Relaxed crystal structures

ScGeTe3 (R-3), relaxed in optB86b-vdW:
{"group": "R-3", "cell": {"a": 7.086, "c": 21.133}, "sites": [["Sc", "6c", 0, 0, 0.334], ["Ge", "6c", 0, 0, 0.0571], ["Te", "18f", -0.0016, 0.3552, 0.0889]]}

GeSb2Te4 (R3m), relaxed in optB86b-vdW:
{"group": "R3m", "cell": {"a": 4.275, "c": 41.274}, "sites": [["Te", "3a", 0, 0, 0], ["Ge", "3a", 0, 0, 0.7011], ["Te", "3a", 0, 0, 0.4189], ["Sb", "3a", 0, 0, 0.1281], ["Te", "3a", 0, 0, 0.8424], ["Sb", "3a", 0, 0, 0.5586], ["Te", "3a", 0, 0, 0.2669]]}

Ge2Sb2Te5 (P3m1), relaxed in r2SCAN+D4:
{"group": "P3m1", "cell": {"a": 4.232, "c": 17.756}, "sites": [["Te", "1a", 0, 0, 0], ["Ge", "1b", "1/3", "2/3", 0.0783], ["Te", "1c", "2/3", "1/3", 0.2056], ["Ge", "1a", 0, 0, 0.2853], ["Te", "1b", "1/3", "2/3", 0.4101], ["Sb", "1c", "2/3", "1/3", 0.5087], ["Te", "1a", 0, 0, 0.6191], ["Sb", "1b", "1/3", "2/3", 0.7347], ["Te", "1c", "2/3", "1/3", 0.8307]]}

Ge2Sb2Te5 (P3m1), relaxed in r2SCAN+D4:
{"group": "P3m1", "cell": {"a": 4.238, "c": 17.562}, "sites": [["Te", "1a", 0, 0, 0], ["Ge", "1b", "1/3", "2/3", 0.0798], ["Te", "1c", "2/3", "1/3", 0.207], ["Sb", "1a", 0, 0, 0.3057], ["Te", "1b", "1/3", "2/3", 0.4192], ["Ge", "1c", "2/3", "1/3", 0.5175], ["Te", "1a", 0, 0, 0.6114], ["Sb", "1b", "1/3", "2/3", 0.7284], ["Te", "1c", "2/3", "1/3", 0.825]]}
